Relaxed structures from a DFT study of HNMe2 adsorbed on Co(0001), with a full layer of H in fcc hollows

They can include metastable forms and reference structures, such as a clean host or a free molecule. Learned potentials proposed many of the starting structures, and made any amorphous part.

A slab (C2Co64H23N, net moment 115.4 μB), relaxed in r2SCAN+rVV10 with the first 32 atoms held:
90
Lattice="9.8533 0 0 -4.9267 8.5332 0 0 0 28" pbc="T T F"
Co 0 1.422 5
Co 2.463 1.422 5
Co 4.927 1.422 5
Co 7.39 1.422 5
Co -1.232 3.555 5
Co 1.232 3.555 5
Co 3.695 3.555 5
Co 6.158 3.555 5
Co -2.463 5.689 5
Co 0 5.689 5
Co 2.463 5.689 5
Co 4.927 5.689 5
Co -3.695 7.822 5
Co -1.232 7.822 5
Co 1.232 7.822 5
Co 3.695 7.822 5
Co 1.232 0.711 7.001
Co 3.695 0.711 7.001
Co 6.158 0.711 7.001
Co 8.622 0.711 7.001
Co 0 2.844 7.001
Co 2.463 2.844 7.001
Co 4.927 2.844 7.001
Co 7.39 2.844 7.001
Co -1.232 4.978 7.001
Co 1.232 4.978 7.001
Co 3.695 4.978 7.001
Co 6.158 4.978 7.001
Co -2.463 7.111 7.001
Co 0 7.111 7.001
Co 2.463 7.111 7.001
Co 4.927 7.111 7.001
Co 4.902 1.44 9.045
Co 7.365 1.441 9.044
Co -1.262 3.567 9.041
Co 1.209 3.575 9.039
Co 3.674 3.567 9.046
Co 6.132 3.569 9.043
Co -2.491 5.699 9.04
Co 4.906 5.701 9.045
Co -1.249 7.834 9.038
Co 3.663 7.832 9.04
Co -0.003 1.421 9.072
Co 2.415 1.421 9.079
Co -0.025 5.701 9.053
Co 2.439 5.702 9.054
Co 1.208 7.837 9.054
Co -3.721 7.862 9.074
Co 3.702 0.733 11.006
Co 6.136 0.72 11.04
Co 8.573 0.723 11.002
Co -0.041 2.881 10.99
Co 2.463 2.878 11.009
Co 4.9 2.857 11.032
Co 7.365 2.861 11.022
Co -1.254 4.992 11.043
Co 1.21 4.991 11.039
Co 3.67 4.994 11.038
Co 6.136 4.987 11.022
Co -2.471 7.098 10.989
Co -0.022 7.123 11.039
Co 2.44 7.122 11.041
Co 4.887 7.105 11.004
Co 1.2 0.722 11.344
H 8.614 2.133 11.919
H 1.211 2.289 11.912
H 6.137 6.432 11.914
H -2.362 8.475 11.908
H 4.785 8.476 11.949
H 4.911 0.012 11.967
H 7.362 0.013 11.967
H 3.651 2.128 11.963
H 6.141 2.145 11.954
H -0.028 4.286 11.961
H 2.451 4.282 11.966
H 4.907 4.282 11.958
H 7.372 4.28 11.961
H -1.247 6.4 11.965
H 1.21 6.412 11.967
H 3.671 6.399 11.969
N 1.285 0.769 13.769
H 2.161 1.274 13.856
H 0.192 2.551 13.979
H -2.648 7.463 13.975
H 9.112 1.066 14.191
H 5.454 7.401 14.195
C 0.218 1.545 14.4
C -3.503 7.99 14.399
H 0.348 1.611 15.487
H -3.375 8.069 15.486

A slab (C2Co64H23N, net moment 115.5 μB), relaxed in r2SCAN+rVV10 with the first 32 atoms held:
90
Lattice="9.8533 0 0 -4.9267 8.5332 0 0 0 28" pbc="T T F"
Co 0 1.422 5
Co 2.463 1.422 5
Co 4.927 1.422 5
Co 7.39 1.422 5
Co -1.232 3.555 5
Co 1.232 3.555 5
Co 3.695 3.555 5
Co 6.158 3.555 5
Co -2.463 5.689 5
Co 0 5.689 5
Co 2.463 5.689 5
Co 4.927 5.689 5
Co -3.695 7.822 5
Co -1.232 7.822 5
Co 1.232 7.822 5
Co 3.695 7.822 5
Co 1.232 0.711 7.001
Co 3.695 0.711 7.001
Co 6.158 0.711 7.001
Co 8.622 0.711 7.001
Co 0 2.844 7.001
Co 2.463 2.844 7.001
Co 4.927 2.844 7.001
Co 7.39 2.844 7.001
Co -1.232 4.978 7.001
Co 1.232 4.978 7.001
Co 3.695 4.978 7.001
Co 6.158 4.978 7.001
Co -2.463 7.111 7.001
Co 0 7.111 7.001
Co 2.463 7.111 7.001
Co 4.927 7.111 7.001
Co 2.438 1.436 9.042
Co 7.368 1.435 9.042
Co -1.254 3.573 9.048
Co 1.206 3.574 9.049
Co -2.485 5.703 9.05
Co -0.024 5.704 9.05
Co 2.436 5.703 9.05
Co 4.902 5.705 9.044
Co -1.254 7.835 9.05
Co 1.206 7.834 9.049
Co -0.023 1.438 9.054
Co 4.904 1.45 9.064
Co 3.683 3.564 9.063
Co 6.124 3.564 9.063
Co -3.718 7.836 9.054
Co 3.671 7.835 9.054
Co 1.21 0.725 11.036
Co 3.671 0.7 11.018
Co 6.138 0.7 11.018
Co 8.598 0.726 11.036
Co -0.024 2.854 11.037
Co 2.417 2.872 11.015
Co 7.39 2.867 11.013
Co -1.259 4.99 11.035
Co 1.214 4.988 11.036
Co 3.65 5.007 11.021
Co 6.154 5.008 11.02
Co -2.489 7.127 11.035
Co -0.024 7.132 11.038
Co 2.445 7.128 11.036
Co 4.905 7.123 11.038
Co 4.903 2.859 11.128
H 3.607 2.106 11.895
H 6.205 2.105 11.895
H 4.906 4.364 11.902
H 2.443 0.009 11.964
H 4.91 0.035 11.977
H 7.372 0.012 11.966
H 9.832 0.014 11.96
H 1.21 2.146 11.962
H 8.605 2.144 11.965
H -0.021 4.279 11.957
H 2.462 4.271 11.977
H 7.351 4.269 11.967
H -1.25 6.412 11.959
H 1.21 6.413 11.954
H 3.673 6.412 11.967
H 6.144 6.414 11.969
N 4.897 2.892 13.965
H 2.815 2.744 14.132
H 6.984 2.907 14.123
H 4.856 3.899 14.073
H 3.692 1.22 14.287
H 6.228 1.32 14.289
C 3.711 2.282 14.547
C 6.128 2.378 14.544
H 3.683 2.368 15.643
H 6.154 2.471 15.64

A slab (C2Co64H23N, net moment 115.5 μB), relaxed in r2SCAN+rVV10 with the first 32 atoms held:
90
Lattice="9.8533 0 0 -4.9267 8.5332 0 0 0 28" pbc="T T F"
Co 0 1.422 5
Co 2.463 1.422 5
Co 4.927 1.422 5
Co 7.39 1.422 5
Co -1.232 3.555 5
Co 1.232 3.555 5
Co 3.695 3.555 5
Co 6.158 3.555 5
Co -2.463 5.689 5
Co 0 5.689 5
Co 2.463 5.689 5
Co 4.927 5.689 5
Co -3.695 7.822 5
Co -1.232 7.822 5
Co 1.232 7.822 5
Co 3.695 7.822 5
Co 1.232 0.711 7.001
Co 3.695 0.711 7.001
Co 6.158 0.711 7.001
Co 8.622 0.711 7.001
Co 0 2.844 7.001
Co 2.463 2.844 7.001
Co 4.927 2.844 7.001
Co 7.39 2.844 7.001
Co -1.232 4.978 7.001
Co 1.232 4.978 7.001
Co 3.695 4.978 7.001
Co 6.158 4.978 7.001
Co -2.463 7.111 7.001
Co 0 7.111 7.001
Co 2.463 7.111 7.001
Co 4.927 7.111 7.001
Co -0.033 1.439 9.039
Co 2.442 1.434 9.039
Co 1.202 3.578 9.038
Co 3.68 3.578 9.046
Co -3.721 7.824 9.049
Co 4.897 1.435 9.064
Co 7.363 1.437 9.063
Co -1.269 3.577 9.055
Co 6.131 3.571 9.064
Co -2.489 5.705 9.065
Co -0.026 5.705 9.065
Co 2.432 5.705 9.063
Co 4.9 5.706 9.064
Co -1.258 7.84 9.066
Co 1.205 7.838 9.059
Co 3.667 7.839 9.063
Co 1.208 0.732 10.966
Co 6.134 0.726 11.04
Co -0.016 2.861 10.993
Co 2.43 2.854 10.957
Co 7.362 2.859 11.041
Co 3.676 4.998 11.04
Co -0.023 7.127 11.036
Co 2.439 7.125 11.047
Co 4.899 7.125 11.044
Co 3.646 0.737 11.079
Co 8.611 0.734 11.058
Co 4.896 2.859 11.052
Co -1.252 4.988 11.051
Co 1.198 4.971 11.069
Co 6.132 4.99 11.056
Co -2.491 7.131 11.053
H 2.433 4.263 11.942
H -0.008 0.043 11.963
H 2.426 0.045 11.999
H 4.891 0.022 11.969
H 7.381 0.019 11.974
H -1.216 2.147 11.965
H 3.636 2.143 11.982
H 6.132 2.146 11.973
H 0.003 4.235 12.01
H 4.901 4.277 11.985
H 7.369 4.278 11.981
H -1.255 6.416 11.968
H 1.212 6.398 11.974
H 3.665 6.416 11.979
H 6.136 6.41 11.978
H 1.119 2.255 12.941
H 1.832 1.141 13.892
N 1.291 2.007 13.971
H -0.525 0.965 14.095
H 3.044 3.155 14.059
H 1.555 4.014 14.496
C -0.011 1.762 14.63
H -0.6 2.675 14.562
C 2.101 3.077 14.596
H 2.266 2.835 15.644
H 0.16 1.49 15.671

A slab (C2Co64H23N, net moment 98.6 μB), relaxed in rev-vdW-DF2 with the first 32 atoms held:
90
Lattice="9.8918 0 0 -4.9459 8.5665 0 0 0 28.1092" pbc="T T F"
Co 0 1.428 5.019
Co 2.473 1.428 5.019
Co 4.946 1.428 5.019
Co 7.419 1.428 5.019
Co -1.237 3.569 5.019
Co 1.237 3.569 5.019
Co 3.709 3.569 5.019
Co 6.182 3.569 5.019
Co -2.473 5.711 5.019
Co 0 5.711 5.019
Co 2.473 5.711 5.019
Co 4.946 5.711 5.019
Co -3.709 7.853 5.019
Co -1.237 7.853 5.019
Co 1.237 7.853 5.019
Co 3.709 7.853 5.019
Co 1.237 0.714 7.028
Co 3.709 0.714 7.028
Co 6.182 0.714 7.028
Co 8.656 0.714 7.028
Co 0 2.855 7.028
Co 2.473 2.855 7.028
Co 4.946 2.855 7.028
Co 7.419 2.855 7.028
Co -1.237 4.997 7.028
Co 1.237 4.997 7.028
Co 3.709 4.997 7.028
Co 6.182 4.997 7.028
Co -2.473 7.139 7.028
Co 0 7.139 7.028
Co 2.473 7.139 7.028
Co 4.946 7.139 7.028
Co 4.945 1.43 9.044
Co 7.418 1.429 9.044
Co -1.239 3.57 9.041
Co 1.237 3.571 9.045
Co 3.71 3.57 9.044
Co 6.181 3.57 9.048
Co -2.475 5.711 9.042
Co -0.001 5.712 9.047
Co 2.473 5.712 9.047
Co 4.946 5.712 9.045
Co -1.236 7.854 9.045
Co 1.236 7.854 9.047
Co 3.708 7.853 9.046
Co 0.005 1.424 9.058
Co 2.467 1.426 9.059
Co -3.711 7.86 9.059
Co 3.718 0.715 11.021
Co 6.181 0.716 11.027
Co 8.647 0.713 11.022
Co -0.006 2.865 11.014
Co 2.477 2.866 11.022
Co 4.943 2.856 11.03
Co 7.418 2.857 11.026
Co -1.239 4.997 11.026
Co 1.236 4.999 11.029
Co 3.709 4.998 11.027
Co 6.181 4.999 11.027
Co -2.469 7.131 11.014
Co 0 7.14 11.029
Co 2.472 7.14 11.03
Co 4.938 7.135 11.022
Co 1.234 0.714 11.104
H -1.23 2.138 11.94
H 1.231 2.215 11.927
H -0.009 4.287 11.948
H -3.714 6.44 11.94
H -1.242 6.423 11.948
H -2.418 8.534 11.929
H 4.886 8.539 11.948
H 4.943 0.006 11.952
H 7.413 0.006 11.952
H 3.692 2.136 11.953
H 6.18 2.146 11.951
H 2.472 4.287 11.953
H 4.943 4.288 11.951
H 7.414 4.286 11.951
H 1.232 6.428 11.953
H 3.707 6.424 11.953
N 1.305 0.754 14.014
H 2.199 1.248 14.061
H 0.244 2.563 14.156
H -2.675 7.46 14.157
H 9.158 1.09 14.359
H 5.45 7.415 14.354
C 0.237 1.555 14.595
C -3.533 7.99 14.594
H 0.316 1.644 15.697
H -3.419 8.009 15.697

A slab (C2Co64H23N, net moment 100.5 μB), relaxed in vdW-DF2 with the first 32 atoms held:
90
Lattice="10.2031 0 0 -5.1016 8.8362 0 0 0 28.994" pbc="T T F"
Co 0 1.472 5.178
Co 2.55 1.472 5.178
Co 5.102 1.472 5.178
Co 7.652 1.472 5.178
Co -1.276 3.681 5.178
Co 1.276 3.681 5.178
Co 3.826 3.681 5.178
Co 6.377 3.681 5.178
Co -2.55 5.891 5.178
Co 0 5.891 5.178
Co 2.55 5.891 5.178
Co 5.102 5.891 5.178
Co -3.826 8.1 5.178
Co -1.276 8.1 5.178
Co 1.276 8.1 5.178
Co 3.826 8.1 5.178
Co 1.276 0.736 7.25
Co 3.826 0.736 7.25
Co 6.377 0.736 7.25
Co 8.928 0.736 7.25
Co 0 2.945 7.25
Co 2.55 2.945 7.25
Co 5.102 2.945 7.25
Co 7.652 2.945 7.25
Co -1.276 5.155 7.25
Co 1.276 5.155 7.25
Co 3.826 5.155 7.25
Co 6.377 5.155 7.25
Co -2.55 7.363 7.25
Co 0 7.363 7.25
Co 2.55 7.363 7.25
Co 5.102 7.363 7.25
Co 0.002 1.471 9.34
Co 2.544 1.472 9.341
Co 5.099 1.475 9.33
Co 7.649 1.475 9.33
Co -1.28 3.683 9.328
Co 1.273 3.684 9.33
Co 3.825 3.683 9.33
Co 6.373 3.683 9.332
Co -2.554 5.891 9.329
Co -0.003 5.892 9.332
Co 2.548 5.892 9.333
Co 5.099 5.892 9.33
Co -3.83 8.107 9.34
Co -1.277 8.101 9.33
Co 1.273 8.102 9.333
Co 3.823 8.101 9.33
Co 1.27 0.738 11.432
Co 3.832 0.74 11.372
Co 6.373 0.739 11.379
Co 8.915 0.738 11.371
Co 5.094 2.946 11.38
Co 7.65 2.947 11.378
Co -0.01 2.956 11.365
Co 2.553 2.956 11.372
Co -1.281 5.156 11.379
Co 1.271 5.157 11.379
Co 3.823 5.157 11.379
Co 6.373 5.159 11.378
Co -2.55 7.357 11.366
Co -0.004 7.366 11.379
Co 2.547 7.366 11.38
Co 5.092 7.359 11.372
H 1.267 2.265 12.245
H -2.515 8.815 12.245
H 5.094 0.005 12.274
H 7.643 0.006 12.273
H 3.808 2.207 12.277
H 6.37 2.215 12.271
H 8.927 2.208 12.265
H -0.01 4.423 12.271
H 2.545 4.423 12.274
H 5.095 4.423 12.272
H 7.644 4.422 12.272
H -3.834 6.642 12.265
H -1.284 6.629 12.272
H 1.268 6.631 12.272
H 3.819 6.629 12.274
H 5.052 8.817 12.257
N 1.328 0.765 14.56
H 2.208 1.266 14.66
H 0.237 2.561 14.712
H -2.787 7.747 14.71
H 9.476 1.086 14.861
H 5.655 7.67 14.858
C 0.223 1.554 15.132
C -3.66 8.247 15.13
H 0.269 1.626 16.23
H -3.575 8.249 16.228

A slab (C2Co64H23N, net moment 98.6 μB), relaxed in rev-vdW-DF2 with the first 32 atoms held:
90
Lattice="9.8918 0 0 -4.9459 8.5665 0 0 0 28.1092" pbc="T T F"
Co 0 1.428 5.019
Co 2.473 1.428 5.019
Co 4.946 1.428 5.019
Co 7.419 1.428 5.019
Co -1.237 3.569 5.019
Co 1.237 3.569 5.019
Co 3.709 3.569 5.019
Co 6.182 3.569 5.019
Co -2.473 5.711 5.019
Co 0 5.711 5.019
Co 2.473 5.711 5.019
Co 4.946 5.711 5.019
Co -3.709 7.853 5.019
Co -1.237 7.853 5.019
Co 1.237 7.853 5.019
Co 3.709 7.853 5.019
Co 1.237 0.714 7.028
Co 3.709 0.714 7.028
Co 6.182 0.714 7.028
Co 8.656 0.714 7.028
Co 0 2.855 7.028
Co 2.473 2.855 7.028
Co 4.946 2.855 7.028
Co 7.419 2.855 7.028
Co -1.237 4.997 7.028
Co 1.237 4.997 7.028
Co 3.709 4.997 7.028
Co 6.182 4.997 7.028
Co -2.473 7.139 7.028
Co 0 7.139 7.028
Co 2.473 7.139 7.028
Co 4.946 7.139 7.028
Co -0.003 1.428 9.037
Co 2.477 1.425 9.034
Co -1.243 3.573 9.043
Co 1.234 3.574 9.036
Co 3.715 3.574 9.042
Co -3.711 7.846 9.045
Co 4.944 1.427 9.054
Co 7.417 1.427 9.051
Co 6.18 3.569 9.054
Co -2.473 5.713 9.057
Co -0.001 5.712 9.053
Co 2.47 5.712 9.053
Co 4.946 5.712 9.053
Co -1.237 7.854 9.054
Co 1.235 7.853 9.053
Co 3.707 7.853 9.052
Co 1.236 0.728 10.979
Co 3.693 0.722 11.049
Co 6.182 0.715 11.035
Co 8.667 0.721 11.035
Co 2.456 2.849 10.974
Co 0.015 2.852 10.988
Co 4.943 2.857 11.039
Co 7.417 2.858 11.033
Co -1.237 4.995 11.04
Co 1.233 4.982 11.042
Co 3.71 4.998 11.033
Co 6.18 4.997 11.042
Co -2.475 7.14 11.043
Co -0.001 7.138 11.035
Co 2.472 7.139 11.037
Co 4.945 7.139 11.038
H 0.013 0.028 11.948
H -1.209 2.147 11.937
H 2.459 4.262 11.935
H 2.454 0.028 11.963
H 4.933 0.008 11.955
H 7.426 0.009 11.956
H 3.675 2.144 11.951
H 6.179 2.143 11.962
H 0.013 4.251 11.964
H 4.938 4.285 11.966
H 7.413 4.284 11.964
H -1.238 6.426 11.962
H 1.234 6.415 11.957
H 3.705 6.425 11.963
H 6.176 6.425 11.966
H 1.139 2.244 12.912
H 1.817 1.135 13.928
N 1.281 2.018 13.973
H -0.561 0.999 14.065
H 3.057 3.152 14.07
H -0.624 2.727 14.514
H 1.56 4.044 14.464
C -0.044 1.8 14.607
C 2.095 3.095 14.594
H 0.097 1.535 15.662
H 2.239 2.873 15.659

A slab (C2Co64H23N, net moment 100.6 μB), relaxed in vdW-DF2 with the first 32 atoms held:
90
Lattice="10.2031 0 0 -5.1016 8.8362 0 0 0 28.994" pbc="T T F"
Co 0 1.472 5.178
Co 2.55 1.472 5.178
Co 5.102 1.472 5.178
Co 7.652 1.472 5.178
Co -1.276 3.681 5.178
Co 1.276 3.681 5.178
Co 3.826 3.681 5.178
Co 6.377 3.681 5.178
Co -2.55 5.891 5.178
Co 0 5.891 5.178
Co 2.55 5.891 5.178
Co 5.102 5.891 5.178
Co -3.826 8.1 5.178
Co -1.276 8.1 5.178
Co 1.276 8.1 5.178
Co 3.826 8.1 5.178
Co 1.276 0.736 7.25
Co 3.826 0.736 7.25
Co 6.377 0.736 7.25
Co 8.928 0.736 7.25
Co 0 2.945 7.25
Co 2.55 2.945 7.25
Co 5.102 2.945 7.25
Co 7.652 2.945 7.25
Co -1.276 5.155 7.25
Co 1.276 5.155 7.25
Co 3.826 5.155 7.25
Co 6.377 5.155 7.25
Co -2.55 7.363 7.25
Co 0 7.363 7.25
Co 2.55 7.363 7.25
Co 5.102 7.363 7.25
Co -0.006 1.474 9.32
Co 2.555 1.47 9.317
Co 5.098 1.472 9.34
Co 7.649 1.473 9.338
Co -1.285 3.687 9.33
Co 1.271 3.688 9.32
Co 3.833 3.688 9.325
Co 6.374 3.682 9.341
Co -2.552 5.893 9.345
Co -0.002 5.892 9.341
Co 2.546 5.893 9.34
Co 5.1 5.892 9.341
Co -3.829 8.089 9.327
Co -1.277 8.102 9.341
Co 1.273 8.101 9.34
Co 3.823 8.101 9.339
Co 1.273 0.755 11.31
Co 0.019 2.939 11.331
Co 2.526 2.937 11.308
Co 3.805 0.746 11.403
Co 6.375 0.74 11.387
Co 8.94 0.746 11.388
Co 5.1 2.946 11.39
Co 7.648 2.947 11.387
Co 1.27 5.135 11.398
Co -1.277 5.154 11.392
Co 3.824 5.158 11.386
Co 6.372 5.155 11.396
Co -2.553 7.365 11.396
Co -0.004 7.363 11.387
Co 2.549 7.364 11.389
Co 5.097 7.364 11.39
H 0.015 0.035 12.27
H 2.524 0.035 12.291
H 5.084 0.011 12.279
H 7.659 0.01 12.279
H -1.247 2.215 12.267
H 3.785 2.217 12.272
H 6.37 2.21 12.29
H 0.011 4.385 12.29
H 2.533 4.389 12.264
H 5.09 4.42 12.291
H 7.644 4.421 12.289
H -1.279 6.631 12.29
H 1.271 6.618 12.28
H 3.818 6.63 12.29
H 6.368 6.63 12.291
H 1.251 2.261 13.384
H 1.96 1.123 14.321
N 1.423 1.996 14.404
H -0.413 0.948 14.521
H 3.202 3.14 14.516
H -0.49 2.651 15.025
H 1.722 4.009 14.98
C 0.095 1.735 15.073
C 2.262 3.068 15.057
H 0.274 1.44 16.105
H 2.428 2.797 16.098

A slab (Co64H16, net moment 100.5 μB), relaxed in vdW-DF2 with the first 32 atoms held:
80
Lattice="10.2031 0 0 -5.1016 8.8362 0 0 0 28.994" pbc="T T F"
Co 0 1.472 5.178
Co 2.55 1.472 5.178
Co 5.102 1.472 5.178
Co 7.652 1.472 5.178
Co -1.276 3.681 5.178
Co 1.276 3.681 5.178
Co 3.826 3.681 5.178
Co 6.377 3.681 5.178
Co -2.55 5.891 5.178
Co 0 5.891 5.178
Co 2.55 5.891 5.178
Co 5.102 5.891 5.178
Co -3.826 8.1 5.178
Co -1.276 8.1 5.178
Co 1.276 8.1 5.178
Co 3.826 8.1 5.178
Co 1.276 0.736 7.25
Co 3.826 0.736 7.25
Co 6.377 0.736 7.25
Co 8.928 0.736 7.25
Co 0 2.945 7.25
Co 2.55 2.945 7.25
Co 5.102 2.945 7.25
Co 7.652 2.945 7.25
Co -1.276 5.155 7.25
Co 1.276 5.155 7.25
Co 3.826 5.155 7.25
Co 6.377 5.155 7.25
Co -2.55 7.363 7.25
Co 0 7.363 7.25
Co 2.55 7.363 7.25
Co 5.102 7.363 7.25
Co -0.002 1.474 9.333
Co 2.547 1.474 9.333
Co 5.099 1.474 9.332
Co 7.649 1.474 9.332
Co -1.278 3.683 9.332
Co 1.272 3.683 9.332
Co 3.823 3.683 9.332
Co 6.374 3.683 9.332
Co -2.554 5.892 9.332
Co -0.003 5.892 9.332
Co 2.548 5.892 9.332
Co 5.098 5.892 9.332
Co -3.829 8.102 9.333
Co -1.278 8.101 9.332
Co 1.272 8.101 9.332
Co 3.823 8.101 9.332
Co 1.271 0.739 11.383
Co 3.822 0.739 11.378
Co 6.372 0.739 11.378
Co 8.923 0.739 11.377
Co -0.005 2.948 11.377
Co 2.546 2.949 11.378
Co 5.096 2.948 11.378
Co 7.648 2.948 11.378
Co -1.28 5.157 11.378
Co 1.271 5.157 11.378
Co 3.822 5.157 11.378
Co 6.372 5.157 11.378
Co -2.555 7.365 11.377
Co -0.005 7.366 11.378
Co 2.546 7.366 11.378
Co 5.097 7.365 11.378
H 2.545 0.003 12.27
H 5.093 0.005 12.27
H 7.644 0.005 12.27
H 10.193 0.004 12.27
H 1.267 2.217 12.27
H 3.818 2.214 12.27
H 6.369 2.214 12.27
H 8.919 2.213 12.27
H -0.009 4.422 12.27
H 2.542 4.423 12.27
H 5.093 4.423 12.27
H 7.644 4.423 12.27
H -1.284 6.632 12.27
H 1.267 6.632 12.271
H 3.818 6.632 12.27
H 6.369 6.632 12.27
